Relaxed structures: Be4CoAl

In Be4CoAl, one Co atom in 8 was replaced by Ni, Pd or Ir. All runs used one cell of 48 atoms, in which the atoms and the lattice relaxed.

Be4CoAl (F-43m), relaxed in vdW-DF3-opt2 (Quantum ESPRESSO):
{"group": "F-43m", "cell": {"a": 5.948}, "sites": [["Al", "4d", 0.25, 0.25, 0.75], ["Be", "16e", 0.126, 0.126, 0.374], ["Co", "4a", 0, 0, 0]]}

Be4CoAl (F-43m), relaxed in r2SCAN0 (our DFT code):
{"group": "F-43m", "cell": {"a": 5.897}, "sites": [["Al", "4d", 0.25, 0.25, 0.75], ["Be", "16e", 0.1259, 0.1259, 0.3741], ["Co", "4a", 0, 0, 0]]}

Ni substituting for Co in Be4CoAl (F-43m), 1 in 8, spin-polarized, relaxed in r2SCAN (our DFT code):
{"group": "F-43m", "cell": {"a": 11.89}, "sites": [["Al", "16e", 0.1248, 0.1248, 0.6248], ["Al", "16e", 0.1259, 0.1259, 0.1259], ["Be", "16e", 0.187, 0.187, 0.313], ["Be", "16e", 0.1871, 0.1871, 0.8129], ["Be", "48h", 0.0631, 0.0631, 0.3129], ["Be", "48h", 0.0636, 0.0636, 0.8121], ["Co", "4b", 0, 0, 0.5], ["Co", "24g", 0.0001, 0.25, 0.75], ["Ni", "4a", 0, 0, 0]]}

Ni substituting for Co in Be4CoAl (F-43m), 1 in 8, spin-polarized, relaxed in PBEsol (our DFT code):
{"group": "F-43m", "cell": {"a": 11.867}, "sites": [["Al", "16e", 0.1248, 0.1248, 0.6248], ["Al", "16e", 0.126, 0.126, 0.126], ["Be", "16e", 0.187, 0.187, 0.313], ["Be", "16e", 0.187, 0.187, 0.813], ["Be", "48h", 0.0631, 0.0631, 0.3129], ["Be", "48h", 0.0636, 0.0636, 0.8121], ["Co", "4b", 0, 0, 0.5], ["Co", "24g", 0.0001, 0.25, 0.75], ["Ni", "4a", 0, 0, 0]]}

Ni substituting for Co in Be4CoAl (F-43m), 1 in 8, spin-polarized, relaxed in r2SCAN+rVV10 (our DFT code):
{"group": "F-43m", "cell": {"a": 11.877}, "sites": [["Al", "16e", 0.1248, 0.1248, 0.6248], ["Al", "16e", 0.1259, 0.1259, 0.1259], ["Be", "16e", 0.187, 0.187, 0.313], ["Be", "16e", 0.1871, 0.1871, 0.8129], ["Be", "48h", 0.0631, 0.3129, 0.0631], ["Be", "48h", 0.0636, 0.0636, 0.8121], ["Co", "4b", 0, 0, 0.5], ["Co", "24g", 0.0001, 0.25, 0.75], ["Ni", "4a", 0, 0, 0]]}

Pd substituting for Co in Be4CoAl (F-43m), 1 in 8, spin-polarized, relaxed in r2SCAN (our DFT code):
{"group": "F-43m", "cell": {"a": 11.938}, "sites": [["Al", "16e", 0.1246, 0.1246, 0.6246], ["Al", "16e", 0.1274, 0.1274, 0.1274], ["Be", "16e", 0.1869, 0.1869, 0.3131], ["Be", "16e", 0.1874, 0.1874, 0.8126], ["Be", "48h", 0.063, 0.063, 0.3133], ["Be", "48h", 0.0644, 0.0644, 0.8101], ["Co", "4b", 0, 0, 0.5], ["Co", "24g", 0.0001, 0.25, 0.75], ["Pd", "4a", 0, 0, 0]]}

Pd substituting for Co in Be4CoAl (F-43m), 1 in 8, spin-polarized, relaxed in PBEsol (our DFT code):
{"group": "F-43m", "cell": {"a": 11.913}, "sites": [["Al", "16e", 0.1246, 0.1246, 0.6246], ["Al", "16e", 0.1274, 0.1274, 0.1274], ["Be", "16e", 0.1868, 0.1868, 0.3132], ["Be", "16e", 0.1873, 0.1873, 0.8127], ["Be", "48h", 0.0631, 0.0631, 0.3133], ["Be", "48h", 0.0644, 0.0644, 0.8102], ["Co", "4b", 0, 0, 0.5], ["Co", "24g", 0.0001, 0.25, 0.75], ["Pd", "4a", 0, 0, 0]]}

Pd substituting for Co in Be4CoAl (F-43m), 1 in 8, spin-polarized, relaxed in r2SCAN+rVV10 (our DFT code):
{"group": "F-43m", "cell": {"a": 11.925}, "sites": [["Al", "16e", 0.1246, 0.1246, 0.6246], ["Al", "16e", 0.1274, 0.1274, 0.1274], ["Be", "16e", 0.1869, 0.1869, 0.3131], ["Be", "16e", 0.1874, 0.1874, 0.8126], ["Be", "48h", 0.063, 0.063, 0.3133], ["Be", "48h", 0.0644, 0.0644, 0.8101], ["Co", "4b", 0, 0, 0.5], ["Co", "24g", 0.0001, 0.25, 0.75], ["Pd", "4a", 0, 0, 0]]}

Ir substituting for Co in Be4CoAl (F-43m), 1 in 8, relaxed in r2SCAN (our DFT code):
{"group": "F-43m", "cell": {"a": 11.918}, "sites": [["Al", "16e", 0.1249, 0.1249, 0.6249], ["Al", "16e", 0.1267, 0.1267, 0.1267], ["Be", "16e", 0.1868, 0.1868, 0.3132], ["Be", "16e", 0.1873, 0.1873, 0.8127], ["Be", "48h", 0.0628, 0.0628, 0.3135], ["Be", "48h", 0.0635, 0.0635, 0.8114], ["Co", "4b", 0, 0, 0.5], ["Co", "24g", 0.0001, 0.25, 0.25], ["Ir", "4a", 0, 0, 0]]}

Ir substituting for Co in Be4CoAl (F-43m), 1 in 8, relaxed in PBEsol (our DFT code):
{"group": "F-43m", "cell": {"a": 11.895}, "sites": [["Al", "16e", 0.1249, 0.1249, 0.6249], ["Al", "16e", 0.1268, 0.1268, 0.1268], ["Be", "16e", 0.1868, 0.1868, 0.3132], ["Be", "16e", 0.1872, 0.1872, 0.8128], ["Be", "48h", 0.0629, 0.0629, 0.3136], ["Be", "48h", 0.0635, 0.0635, 0.8114], ["Co", "4b", 0, 0, 0.5], ["Co", "24g", 0.0001, 0.25, 0.25], ["Ir", "4a", 0, 0, 0]]}

Ir substituting for Co in Be4CoAl (F-43m), 1 in 8, relaxed in vdW-DF3-opt2 (Quantum ESPRESSO):
{"group": "F-43m", "cell": {"a": 11.941}, "sites": [["Al", "16e", 0.1249, 0.1249, 0.6249], ["Al", "16e", 0.1269, 0.1269, 0.1269], ["Be", "16e", 0.1868, 0.1868, 0.3132], ["Be", "16e", 0.1873, 0.1873, 0.8127], ["Be", "48h", 0.0628, 0.0628, 0.3136], ["Be", "48h", 0.0635, 0.0635, 0.8113], ["Co", "4b", 0, 0, 0.5], ["Co", "24g", 0.0001, 0.25, 0.25], ["Ir", "4a", 0, 0, 0]]}

Ir substituting for Co in Be4CoAl (F-43m), 1 in 8, relaxed in r2SCAN+rVV10 (our DFT code):
{"group": "F-43m", "cell": {"a": 11.905}, "sites": [["Al", "16e", 0.1249, 0.1249, 0.6249], ["Al", "16e", 0.1267, 0.1267, 0.1267], ["Be", "16e", 0.1868, 0.1868, 0.3132], ["Be", "16e", 0.1873, 0.1873, 0.8127], ["Be", "48h", 0.0628, 0.0628, 0.3135], ["Be", "48h", 0.0635, 0.0635, 0.8114], ["Co", "4b", 0, 0, 0.5], ["Co", "24g", 0.0001, 0.25, 0.25], ["Ir", "4a", 0, 0, 0]]}

Ir substituting for Co in Be4CoAl (F-43m), 1 in 8, relaxed in r2SCAN0 (our DFT code):
{"group": "F-43m", "cell": {"a": 11.843}, "sites": [["Al", "16e", 0.1249, 0.1249, 0.6249], ["Al", "16e", 0.1269, 0.1269, 0.1269], ["Be", "16e", 0.1868, 0.1868, 0.3132], ["Be", "16e", 0.1873, 0.1873, 0.8127], ["Be", "48h", 0.0628, 0.0628, 0.3136], ["Be", "48h", 0.0634, 0.0634, 0.8114], ["Co", "4b", 0, 0, 0.5], ["Co", "24g", 0.0001, 0.25, 0.25], ["Ir", "4a", 0, 0, 0]]}

Ir substituting for Co in Be4CoAl (F-43m), 1 in 8, relaxed in HSE06 (our DFT code):
{"group": "F-43m", "cell": {"a": 11.878}, "sites": [["Al", "16e", 0.125, 0.125, 0.625], ["Al", "16e", 0.127, 0.127, 0.127], ["Be", "16e", 0.1868, 0.1868, 0.3132], ["Be", "16e", 0.1872, 0.1872, 0.8128], ["Be", "48h", 0.0628, 0.0628, 0.3136], ["Be", "48h", 0.0634, 0.0634, 0.8114], ["Co", "4b", 0, 0, 0.5], ["Co", "24g", 0.0001, 0.25, 0.25], ["Ir", "4a", 0, 0, 0]]}
